Relaxed structures from a DFT study of C on Ge's site at the coherent twin boundary on (111) in Ge (Fd-3m)

They can include metastable forms, forms that only their symmetry keeps from distorting, and reference structures, such as a clean host or a free molecule. Many lattices were held, and may come from another functional. Learned potentials proposed many of the starting structures, and made any amorphous part.

A periodic cell with the fault and a point defect at one site (1 C and 239 Ge atoms), relaxed in r2SCAN:
240
Lattice="12.0491 -6.9566 0 0 13.9131 0 0 0 32.8123" pbc="T T T"
Ge 6.03 -3.48 0.004
Ge 10.064 -3.492 0.039
Ge 8.037 -0.004 0.004
Ge 6.002 3.465 0.039
Ge 10.036 3.477 0.004
Ge 0.002 6.961 0.004
Ge 4.016 6.962 0.004
Ge 8.029 6.953 0.004
Ge 2.009 10.461 0.039
Ge 6.032 -3.478 2.463
Ge 10.08 -3.501 2.516
Ge 0.004 0.002 2.452
Ge 4.013 0.003 2.451
Ge 8.037 -0.007 2.462
Ge 2.009 3.473 2.451
Ge 5.986 3.456 2.516
Ge 10.034 3.478 2.462
Ge 0.004 6.962 2.463
Ge 4.013 6.963 2.462
Ge 8.029 6.95 2.462
Ge 2.008 10.48 2.516
Ge 8.043 -4.643 3.282
Ge 6.023 -1.157 3.272
Ge 10.051 -1.165 3.282
Ge 2.009 -1.091 3.348
Ge 0.06 2.285 3.348
Ge 3.959 2.285 3.348
Ge 8.024 2.313 3.282
Ge 2.009 5.794 3.272
Ge 6.016 5.792 3.282
Ge 10.044 5.799 3.272
Ge 0.001 9.287 3.282
Ge 4.017 9.287 3.282
Ge 8.092 -4.656 5.733
Ge 6.037 -1.167 5.725
Ge 10.086 -1.201 5.732
Ge 7.973 2.301 5.732
Ge 2.008 5.811 5.725
Ge 5.979 5.754 5.733
Ge 10.028 5.789 5.725
Ge 0.014 9.336 5.733
Ge 4.003 9.335 5.732
Ge 2.009 -0.83 5.836
Ge 0.285 2.154 5.837
Ge 3.732 2.154 5.836
Ge 10.142 -5.816 6.549
Ge 8.05 -2.327 6.546
Ge 3.985 -2.223 6.55
Ge 5.926 1.141 6.55
C 2.011 1.16 6.532
Ge 10.042 1.16 6.544
Ge 0.067 4.562 6.55
Ge 8.018 4.629 6.547
Ge 2.01 8.134 6.547
Ge 6.026 8.116 6.544
Ge 0.035 11.691 6.55
Ge 3.951 4.561 6.55
Ge 2.009 1.16 8.665
Ge 4.023 -2.316 9.019
Ge 8.034 -2.318 9.023
Ge 6.027 1.154 9.019
Ge 10.043 1.16 9.019
Ge 0.006 4.642 9.019
Ge 4.012 4.642 9.019
Ge 8.033 4.638 9.024
Ge 12.045 4.641 9.019
Ge 2.009 8.117 9.023
Ge 6.026 8.117 9.019
Ge 10.042 8.11 9.019
Ge 2.009 -1.113 9.744
Ge 0.041 2.295 9.745
Ge 3.977 2.296 9.744
Ge 8.033 -4.639 9.836
Ge 6.026 -1.16 9.848
Ge 10.042 -1.158 9.836
Ge 8.034 2.317 9.837
Ge 2.008 5.798 9.848
Ge 6.023 5.799 9.837
Ge 10.04 5.796 9.847
Ge -0.001 9.277 9.836
Ge 4.018 9.276 9.836
Ge 2.01 -1.121 12.228
Ge 0.034 2.301 12.228
Ge 3.985 2.301 12.228
Ge 8.037 -4.641 12.289
Ge 6.028 -1.16 12.299
Ge 10.047 -1.16 12.289
Ge 8.031 2.316 12.29
Ge 2.009 5.8 12.299
Ge 6.021 5.797 12.29
Ge 10.04 5.796 12.299
Ge 0 9.281 12.29
Ge 4.019 9.28 12.29
Ge 6.029 -3.48 13.111
Ge 10.065 -3.492 13.071
Ge 0.005 0.003 13.095
Ge 4.013 0.003 13.096
Ge 8.036 -0.002 13.112
Ge 2.009 3.473 13.096
Ge 6.001 3.465 13.071
Ge 10.038 3.477 13.112
Ge 0.001 6.961 13.111
Ge 4.016 6.961 13.112
Ge 8.03 6.954 13.112
Ge 2.009 10.463 13.072
Ge 10.055 -3.486 15.542
Ge 6.012 3.471 15.542
Ge 2.009 10.451 15.542
Ge 6.027 -3.479 15.569
Ge 0.004 0.002 15.559
Ge 4.013 0.002 15.559
Ge 8.035 -0.001 15.57
Ge 2.009 3.474 15.559
Ge 10.04 3.477 15.57
Ge 0 6.959 15.569
Ge 4.017 6.959 15.57
Ge 8.032 6.956 15.57
Ge 10.044 -5.798 16.381
Ge 4.016 -2.316 16.381
Ge 8.043 -2.325 16.375
Ge 2.008 1.159 16.388
Ge 6.022 1.158 16.382
Ge 10.041 1.159 16.391
Ge 0.002 4.636 16.381
Ge 4.014 4.635 16.382
Ge 8.022 4.632 16.375
Ge 2.008 8.128 16.375
Ge 6.024 8.116 16.391
Ge 0 11.597 16.381
Ge 10.042 -5.797 18.844
Ge 4.015 -2.318 18.844
Ge 8.038 -2.322 18.839
Ge 2.008 1.159 18.848
Ge 6.023 1.16 18.844
Ge 0 4.636 18.844
Ge 4.016 4.636 18.844
Ge 8.027 4.634 18.839
Ge 2.008 8.123 18.839
Ge 0.001 11.596 18.844
Ge 10.041 1.159 18.85
Ge 6.024 8.116 18.85
Ge 8.034 -4.639 19.667
Ge 2.008 -1.159 19.669
Ge 6.027 -1.161 19.659
Ge 10.041 -1.161 19.667
Ge 0 2.318 19.669
Ge 4.015 2.318 19.669
Ge 8.031 2.318 19.667
Ge 2.007 5.8 19.659
Ge 6.022 5.796 19.667
Ge 10.037 5.795 19.659
Ge -0.001 9.277 19.667
Ge 4.015 9.277 19.667
Ge 8.034 -4.638 22.126
Ge 2.009 -1.159 22.127
Ge 6.026 -1.16 22.121
Ge 10.042 -1.16 22.126
Ge 0.001 2.319 22.127
Ge 4.016 2.319 22.128
Ge 8.033 2.319 22.126
Ge 2.009 5.799 22.12
Ge 6.024 5.797 22.126
Ge 10.039 5.796 22.12
Ge 0 9.277 22.126
Ge 4.016 9.276 22.126
Ge 6.024 -3.478 22.949
Ge 6.024 3.478 22.95
Ge 0 6.956 22.949
Ge 4.015 6.956 22.95
Ge 12.046 6.955 22.95
Ge 10.04 -3.479 22.951
Ge 4.018 -0.002 22.951
Ge 8.032 -0.001 22.95
Ge 2.008 3.481 22.951
Ge 10.04 3.479 22.95
Ge 8.032 6.956 22.95
Ge 2.008 10.435 22.951
Ge 6.024 -3.478 25.432
Ge 10.04 -3.479 25.431
Ge 4.018 -0.002 25.435
Ge 8.032 -0.001 25.433
Ge 2.008 3.481 25.435
Ge 6.024 3.478 25.431
Ge 10.04 3.478 25.433
Ge 0 6.956 25.432
Ge 4.015 6.956 25.433
Ge 8.033 6.956 25.433
Ge 12.046 6.955 25.434
Ge 2.008 10.434 25.432
Ge 8.033 -4.637 26.256
Ge 2.008 -1.16 26.256
Ge 6.028 -1.161 26.264
Ge 10.041 -1.16 26.256
Ge 0 2.319 26.256
Ge 4.017 2.319 26.256
Ge 8.033 2.319 26.256
Ge 2.008 5.801 26.264
Ge 6.025 5.797 26.256
Ge 10.039 5.796 26.264
Ge 0.001 9.275 26.256
Ge 4.016 9.275 26.256
Ge 8.032 -4.639 28.715
Ge 12.048 -4.638 28.714
Ge 6.029 -1.163 28.726
Ge 10.041 -1.16 28.715
Ge 4.017 2.319 28.714
Ge 8.032 2.318 28.715
Ge 2.007 5.802 28.726
Ge 6.023 5.796 28.715
Ge 10.035 5.793 28.726
Ge -0.001 9.275 28.715
Ge 4.016 9.275 28.715
Ge 2.007 12.752 28.714
Ge 10.04 -5.796 29.537
Ge 8.041 -2.324 29.548
Ge 12.048 -2.319 29.537
Ge 2.008 1.159 29.53
Ge 6.025 1.16 29.537
Ge 10.041 1.159 29.534
Ge 4.017 4.638 29.537
Ge 8.024 4.632 29.548
Ge 2.008 8.126 29.548
Ge 6.025 8.115 29.534
Ge 0 11.593 29.537
Ge 4.016 11.593 29.537
Ge 4.018 -2.32 31.998
Ge 8.05 -2.329 32.015
Ge 2.008 1.159 31.988
Ge 6.026 1.157 31.998
Ge 10.041 1.159 31.993
Ge 0.001 4.639 31.998
Ge 4.015 4.639 31.998
Ge 8.015 4.627 32.015
Ge 12.047 4.637 31.998
Ge 2.008 8.135 32.015
Ge 6.024 8.116 31.993
Ge 10.039 8.114 31.998
Ge 0.001 0 32.807
Ge 4.017 0 32.807
Ge 2.009 3.478 32.807

A periodic cell with the fault and a point defect at one site (1 C and 239 Ge atoms), relaxed in r2SCAN:
240
Lattice="12.0491 -6.9566 0 0 13.9131 0 0 0 32.8123" pbc="T T T"
Ge 6.027 -3.475 0.003
Ge 10.043 -3.48 0.002
Ge 0.002 0.002 -0.001
Ge 8.031 0.002 -0.001
Ge 10.04 3.476 0.002
Ge 0.003 6.958 0.002
Ge 4.017 6.955 -0.001
Ge 8.03 6.957 0.002
Ge 2.007 10.438 0.002
Ge 4.017 0.04 0.06
Ge 2.042 3.46 0.059
Ge 5.991 3.46 0.06
Ge 10.039 -3.476 2.457
Ge 0.008 0.005 2.455
Ge 8.025 0.005 2.455
Ge 12.047 0.003 2.458
Ge 4.017 0.053 2.545
Ge 2.053 3.453 2.544
Ge 5.98 3.453 2.545
Ge 10.045 3.48 2.457
Ge 4.017 6.948 2.455
Ge 8.036 6.96 2.457
Ge 2.009 10.432 2.457
Ge 6.026 10.432 2.458
Ge 8.035 -4.637 3.277
Ge 2.016 -1.161 3.271
Ge 6.019 -1.161 3.271
Ge 10.034 -1.154 3.264
Ge 0.002 2.327 3.271
Ge 8.033 2.327 3.271
Ge 2.004 5.794 3.27
Ge 6.032 5.795 3.271
Ge 10.049 5.802 3.263
Ge 0.002 9.277 3.277
Ge 4.018 9.268 3.264
Ge 4.017 2.32 3.621
Ge 8.034 -4.638 5.73
Ge 10.026 -1.151 5.715
Ge 2.069 -1.081 5.716
Ge 5.966 -1.081 5.717
Ge 0.099 2.332 5.716
C 4.017 2.319 5.724
Ge 7.934 2.332 5.716
Ge 2.047 5.707 5.716
Ge 5.987 5.706 5.716
Ge 10.057 5.806 5.714
Ge 0 9.276 5.73
Ge 4.016 9.258 5.715
Ge 2.295 1.324 6.429
Ge 5.741 1.324 6.43
Ge 4.018 4.31 6.429
Ge 10.102 -5.784 6.538
Ge 7.993 -2.274 6.539
Ge 12.039 -2.311 6.529
Ge 9.982 1.173 6.538
Ge 8.046 4.645 6.529
Ge 2.027 8.06 6.539
Ge 6.007 8.058 6.538
Ge 0.043 11.64 6.539
Ge 4.018 11.582 6.529
Ge 2.07 1.195 8.945
Ge 5.964 1.195 8.945
Ge 4.017 4.568 8.945
Ge 10.055 -5.794 9.012
Ge 8.025 -2.309 9.013
Ge 12.044 -2.315 9.004
Ge 10.029 1.163 9.012
Ge 8.04 4.641 9.005
Ge 2.013 8.104 9.012
Ge 6.022 8.104 9.012
Ge 0.01 11.604 9.013
Ge 4.018 11.587 9.005
Ge 8.033 -4.638 9.823
Ge 10.037 -1.157 9.833
Ge 2.02 -1.133 9.799
Ge 6.013 -1.133 9.8
Ge 0.029 2.316 9.799
Ge 8.004 2.315 9.799
Ge 2.026 5.774 9.799
Ge 6.007 5.774 9.799
Ge 10.045 5.799 9.833
Ge 0 9.275 9.823
Ge 4.017 9.27 9.833
Ge 4.016 2.319 9.902
Ge 8.034 -4.638 12.28
Ge 10.042 -1.16 12.287
Ge 2.012 -1.144 12.267
Ge 6.023 -1.144 12.268
Ge 0.016 2.314 12.267
Ge 4.017 2.319 12.34
Ge 8.019 2.314 12.267
Ge 2.021 5.787 12.267
Ge 6.014 5.787 12.267
Ge 10.041 5.797 12.287
Ge 0.001 9.276 12.281
Ge 4.017 9.276 12.287
Ge 6.026 -3.469 13.092
Ge 10.05 -3.484 13.092
Ge 0.002 0.001 13.101
Ge 4.017 -0.006 13.121
Ge 8.031 0.001 13.102
Ge 2.004 3.481 13.12
Ge 6.03 3.481 13.12
Ge 10.033 3.472 13.092
Ge 0.009 6.952 13.091
Ge 4.017 6.954 13.102
Ge 8.024 6.952 13.092
Ge 2.008 10.445 13.092
Ge 6.025 -3.474 15.557
Ge 10.045 -3.481 15.557
Ge 0.001 0 15.563
Ge 4.017 -0.005 15.577
Ge 8.032 0 15.564
Ge 2.005 3.48 15.577
Ge 6.029 3.48 15.577
Ge 10.037 3.475 15.558
Ge 0.005 6.954 15.557
Ge 4.017 6.955 15.564
Ge 8.028 6.954 15.557
Ge 2.008 10.44 15.558
Ge 8.035 -2.321 16.38
Ge 12.046 -2.318 16.391
Ge 2.007 1.158 16.391
Ge 6.025 1.158 16.391
Ge 10.043 1.157 16.381
Ge 4.016 4.638 16.391
Ge 8.035 4.639 16.392
Ge 12.046 4.636 16.381
Ge 2.008 8.118 16.38
Ge 6.024 8.118 16.38
Ge 10.038 8.113 16.38
Ge 4.016 11.59 16.392
Ge 8.034 -2.32 18.844
Ge 10.042 1.158 18.844
Ge 12.048 4.637 18.844
Ge 2.008 8.117 18.844
Ge 6.024 8.118 18.844
Ge 10.039 8.115 18.844
Ge 12.047 -2.318 18.852
Ge 2.007 1.159 18.851
Ge 6.025 1.159 18.851
Ge 4.016 4.638 18.851
Ge 8.034 4.638 18.853
Ge 4.016 11.592 18.853
Ge 8.032 -4.639 19.668
Ge 12.046 -4.639 19.669
Ge 6.025 -1.161 19.67
Ge 10.038 -1.159 19.67
Ge 4.015 2.318 19.671
Ge 8.034 2.317 19.669
Ge 2.007 5.798 19.669
Ge 6.024 5.799 19.669
Ge 10.041 5.797 19.67
Ge -0.001 9.275 19.668
Ge 4.015 9.273 19.67
Ge 2.006 12.752 19.67
Ge 8.033 -4.638 22.128
Ge 2.007 -1.16 22.129
Ge 6.026 -1.159 22.129
Ge 10.04 -1.159 22.129
Ge -0.001 2.318 22.129
Ge 4.016 2.319 22.129
Ge 8.034 2.317 22.129
Ge 2.009 5.799 22.129
Ge 6.024 5.799 22.129
Ge 10.042 5.798 22.129
Ge 0 9.276 22.128
Ge 4.016 9.274 22.129
Ge 6.023 -3.479 22.953
Ge 10.04 -3.478 22.954
Ge 4.015 -0.001 22.952
Ge 8.033 -0.001 22.959
Ge 2.006 3.478 22.952
Ge 6.025 3.478 22.95
Ge 10.04 3.478 22.954
Ge -0.001 6.956 22.952
Ge 4.016 6.957 22.959
Ge 8.032 6.956 22.954
Ge 12.047 6.956 22.958
Ge 2.008 10.434 22.954
Ge 6.024 -3.477 25.435
Ge 10.041 -3.479 25.436
Ge 4.016 0 25.434
Ge 8.035 -0.002 25.443
Ge 2.007 3.478 25.434
Ge 6.024 3.478 25.432
Ge 10.039 3.478 25.436
Ge 0 6.956 25.435
Ge 4.016 6.96 25.443
Ge 8.031 6.956 25.436
Ge 12.046 6.955 25.443
Ge 2.007 10.436 25.436
Ge 8.033 -4.637 26.258
Ge 2.01 -1.158 26.263
Ge 6.024 -1.158 26.262
Ge 10.047 -1.162 26.267
Ge 0.001 2.32 26.262
Ge 4.017 2.32 26.256
Ge 8.032 2.32 26.262
Ge 2.008 5.796 26.262
Ge 6.025 5.796 26.262
Ge 10.036 5.794 26.267
Ge 0 9.276 26.258
Ge 4.017 9.282 26.267
Ge 8.032 -4.637 28.716
Ge 2.008 -1.157 28.722
Ge 6.023 -1.157 28.722
Ge 10.05 -1.165 28.729
Ge 0.002 2.319 28.722
Ge 4.016 2.319 28.714
Ge 8.03 2.318 28.722
Ge 2.009 5.796 28.721
Ge 6.022 5.795 28.721
Ge 10.03 5.791 28.729
Ge -0.001 9.275 28.716
Ge 4.016 9.287 28.729
Ge 10.04 -5.797 29.535
Ge 8.034 -2.318 29.535
Ge 2.012 1.162 29.541
Ge 6.021 1.162 29.541
Ge 10.041 1.159 29.535
Ge 4.016 4.634 29.541
Ge 2.009 8.118 29.535
Ge 6.024 8.117 29.535
Ge -0.001 11.595 29.535
Ge 4.017 -2.303 29.562
Ge 0.013 4.631 29.562
Ge 8.02 4.631 29.562
Ge 4.016 -2.292 32.033
Ge 8.035 -2.318 31.993
Ge 2.012 1.163 32.003
Ge 6.02 1.162 32.003
Ge 10.041 1.157 31.993
Ge 0.023 4.625 32.033
Ge 4.016 4.633 32.003
Ge 8.009 4.624 32.033
Ge 12.046 4.639 31.993
Ge 2.01 8.118 31.993
Ge 6.022 8.118 31.993
Ge 10.04 8.114 31.993

A periodic cell with the fault and a point defect at one site (1 C and 239 Ge atoms), relaxed in r2SCAN:
240
Lattice="12.0491 -6.9566 0 0 13.9131 0 0 0 32.8123" pbc="T T T"
Ge 6.026 -3.468 0.004
Ge 10.05 -3.483 0.004
Ge 0.004 0.003 -0.001
Ge 8.029 0.003 -0.001
Ge 10.034 3.473 0.004
Ge 0.009 6.953 0.004
Ge 4.017 6.953 -0.001
Ge 8.025 6.953 0.004
Ge 2.009 10.445 0.004
Ge 4.017 0.07 0.073
Ge 2.069 3.444 0.073
Ge 5.965 3.444 0.074
Ge 10.096 -3.495 2.456
Ge 6.011 -3.423 2.456
Ge 8.04 -0.005 2.456
Ge 9.985 3.462 2.456
Ge 0.041 6.918 2.456
Ge 7.991 6.917 2.456
Ge 4.015 6.965 2.456
Ge 12.041 6.952 2.456
Ge 2.021 10.491 2.456
Ge 4.015 0.326 2.567
Ge 2.29 3.315 2.567
Ge 5.742 3.316 2.567
Ge 8.033 -4.637 3.268
Ge 10.055 -1.166 3.265
Ge 2.046 -1.069 3.272
Ge 5.987 -1.07 3.272
Ge 0.097 2.307 3.272
C 4.017 2.32 3.27
Ge 7.937 2.307 3.272
Ge 2.067 5.72 3.272
Ge 5.966 5.721 3.272
Ge 10.028 5.79 3.266
Ge 0 9.276 3.268
Ge 4.017 9.291 3.265
Ge 4.015 2.318 5.378
Ge 8.031 -4.638 5.721
Ge 12.046 -4.646 5.716
Ge 6.031 -1.157 5.717
Ge 10.046 -1.164 5.717
Ge 8.033 2.311 5.717
Ge 12.048 2.318 5.721
Ge 2.013 5.801 5.716
Ge 6.018 5.802 5.717
Ge 10.034 5.793 5.718
Ge 4.015 9.282 5.717
Ge 2 12.755 5.716
Ge 2.05 1.183 6.447
Ge 5.982 1.184 6.448
Ge 4.016 4.588 6.448
Ge 4.017 -2.311 6.532
Ge 8.038 -2.318 6.537
Ge 10.043 1.154 6.537
Ge 0.007 4.634 6.531
Ge 8.026 4.634 6.532
Ge 12.044 4.637 6.538
Ge 2.011 8.12 6.537
Ge 6.021 8.12 6.537
Ge 10.038 8.112 6.538
Ge 10.043 -5.797 9.014
Ge 8.03 -2.317 9.014
Ge 12.047 -2.318 9.008
Ge 2.039 1.177 8.954
Ge 5.993 1.177 8.954
Ge 10.038 1.16 9.014
Ge 4.016 4.601 8.954
Ge 8.034 4.638 9.008
Ge 2.008 8.113 9.013
Ge 6.023 8.113 9.014
Ge 0.002 11.596 9.014
Ge 4.016 11.592 9.008
Ge 10.039 -1.16 9.835
Ge 2.011 -1.143 9.809
Ge 6.019 -1.143 9.809
Ge 0.016 2.313 9.809
Ge 4.015 2.318 9.842
Ge 8.015 2.313 9.809
Ge 12.048 2.318 9.836
Ge 2.019 5.784 9.809
Ge 6.01 5.784 9.809
Ge 10.04 5.796 9.835
Ge 4.015 9.274 9.835
Ge 8.032 9.274 9.836
Ge 8.033 -4.638 12.291
Ge 10.042 -1.16 12.29
Ge 2.009 -1.15 12.273
Ge 6.025 -1.149 12.274
Ge 0.009 2.314 12.273
Ge 4.017 2.319 12.298
Ge 8.025 2.314 12.274
Ge 2.017 5.792 12.273
Ge 6.016 5.792 12.273
Ge 10.04 5.796 12.29
Ge 0 9.275 12.291
Ge 4.016 9.276 12.29
Ge 6.024 -3.471 13.1
Ge 10.047 -3.483 13.101
Ge 0 0 13.106
Ge 4.016 -0.001 13.108
Ge 8.032 0 13.106
Ge 2.007 3.478 13.108
Ge 6.025 3.478 13.108
Ge 10.034 3.474 13.101
Ge 0.006 6.952 13.1
Ge 4.016 6.955 13.106
Ge 8.026 6.952 13.101
Ge 2.008 10.442 13.101
Ge 6.025 -3.474 15.563
Ge 10.045 -3.48 15.564
Ge 0.001 0 15.567
Ge 4.017 -0.001 15.57
Ge 8.033 0 15.567
Ge 2.008 3.478 15.57
Ge 6.026 3.479 15.569
Ge 10.038 3.476 15.564
Ge 0.004 6.954 15.564
Ge 4.017 6.956 15.567
Ge 8.03 6.954 15.564
Ge 2.009 10.439 15.564
Ge 4.016 -2.319 16.392
Ge 8.035 -2.32 16.386
Ge 2.008 1.159 16.39
Ge 6.024 1.159 16.39
Ge 10.043 1.157 16.385
Ge 0 4.637 16.392
Ge 4.016 4.637 16.39
Ge 8.032 4.637 16.392
Ge 12.047 4.636 16.386
Ge 2.008 8.118 16.386
Ge 6.024 8.118 16.385
Ge 10.039 8.114 16.386
Ge 10.041 -5.798 18.848
Ge 8.034 -2.319 18.848
Ge 10.043 1.159 18.848
Ge 2.009 8.117 18.848
Ge 6.025 8.118 18.848
Ge 0 11.594 18.849
Ge 4.017 -2.318 18.854
Ge 2.009 1.159 18.852
Ge 6.025 1.16 18.852
Ge 0.001 4.638 18.854
Ge 4.017 4.638 18.852
Ge 8.033 4.638 18.854
Ge 8.033 -4.638 19.671
Ge 6.026 -1.16 19.672
Ge 10.04 -1.16 19.671
Ge -0.001 2.317 19.673
Ge 4.016 2.318 19.673
Ge 8.034 2.317 19.672
Ge 2.009 5.798 19.672
Ge 6.024 5.799 19.672
Ge 10.041 5.797 19.672
Ge 0 9.275 19.671
Ge 4.016 9.275 19.671
Ge 2.006 12.753 19.673
Ge 8.034 -4.637 22.131
Ge 2.008 -1.159 22.133
Ge 6.028 -1.159 22.132
Ge 10.042 -1.159 22.13
Ge 0 2.318 22.132
Ge 4.018 2.319 22.132
Ge 8.036 2.317 22.132
Ge 2.011 5.799 22.132
Ge 6.025 5.8 22.132
Ge 10.043 5.798 22.131
Ge 0.001 9.276 22.131
Ge 4.017 9.276 22.13
Ge 6.024 -3.479 22.955
Ge 10.041 -3.478 22.956
Ge 4.017 -0.001 22.954
Ge 8.036 -0.002 22.963
Ge 2.008 3.479 22.954
Ge 6.026 3.479 22.953
Ge 10.042 3.479 22.956
Ge 0 6.956 22.955
Ge 4.017 6.959 22.963
Ge 8.034 6.956 22.956
Ge 12.047 6.955 22.963
Ge 2.009 10.434 22.956
Ge 6.025 -3.478 25.437
Ge 10.042 -3.478 25.437
Ge 4.017 0 25.436
Ge 8.039 -0.003 25.448
Ge 2.008 3.479 25.436
Ge 6.026 3.479 25.435
Ge 10.041 3.478 25.437
Ge 0.001 6.957 25.437
Ge 4.017 6.963 25.448
Ge 8.033 6.957 25.437
Ge 12.045 6.954 25.449
Ge 2.009 10.435 25.437
Ge 8.034 -4.637 26.261
Ge 2.011 -1.16 26.264
Ge 6.026 -1.16 26.263
Ge 10.051 -1.164 26.275
Ge 0.001 2.321 26.263
Ge 4.018 2.32 26.256
Ge 8.035 2.321 26.263
Ge 2.008 5.798 26.263
Ge 6.027 5.798 26.263
Ge 10.034 5.793 26.275
Ge 0.002 9.276 26.261
Ge 4.018 9.286 26.275
Ge 8.033 -4.637 28.718
Ge 2.007 -1.159 28.722
Ge 6.026 -1.159 28.721
Ge 10.059 -1.169 28.739
Ge 0 2.318 28.722
Ge 4.017 2.319 28.712
Ge 8.033 2.317 28.721
Ge 2.009 5.799 28.721
Ge 6.024 5.799 28.721
Ge 10.023 5.787 28.739
Ge 0 9.276 28.718
Ge 4.017 9.296 28.739
Ge 8.038 -2.319 29.539
Ge 2.01 1.16 29.531
Ge 6.025 1.16 29.531
Ge 10.045 1.157 29.539
Ge 4.017 4.638 29.531
Ge 12.045 4.637 29.539
Ge 2.011 8.121 29.539
Ge 6.024 8.121 29.539
Ge 10.039 8.113 29.539
Ge 4.018 -2.291 29.575
Ge 0.024 4.625 29.575
Ge 8.01 4.625 29.575
Ge 8.039 -2.317 31.997
Ge 2.013 1.162 31.988
Ge 6.02 1.163 31.988
Ge 10.043 1.153 31.997
Ge 4.016 4.633 31.988
Ge 12.043 4.639 31.997
Ge 2.013 8.121 31.997
Ge 6.02 8.121 31.997
Ge 10.039 8.11 31.997
Ge 4.016 -2.274 32.053
Ge 0.039 4.616 32.053
Ge 7.994 4.616 32.053
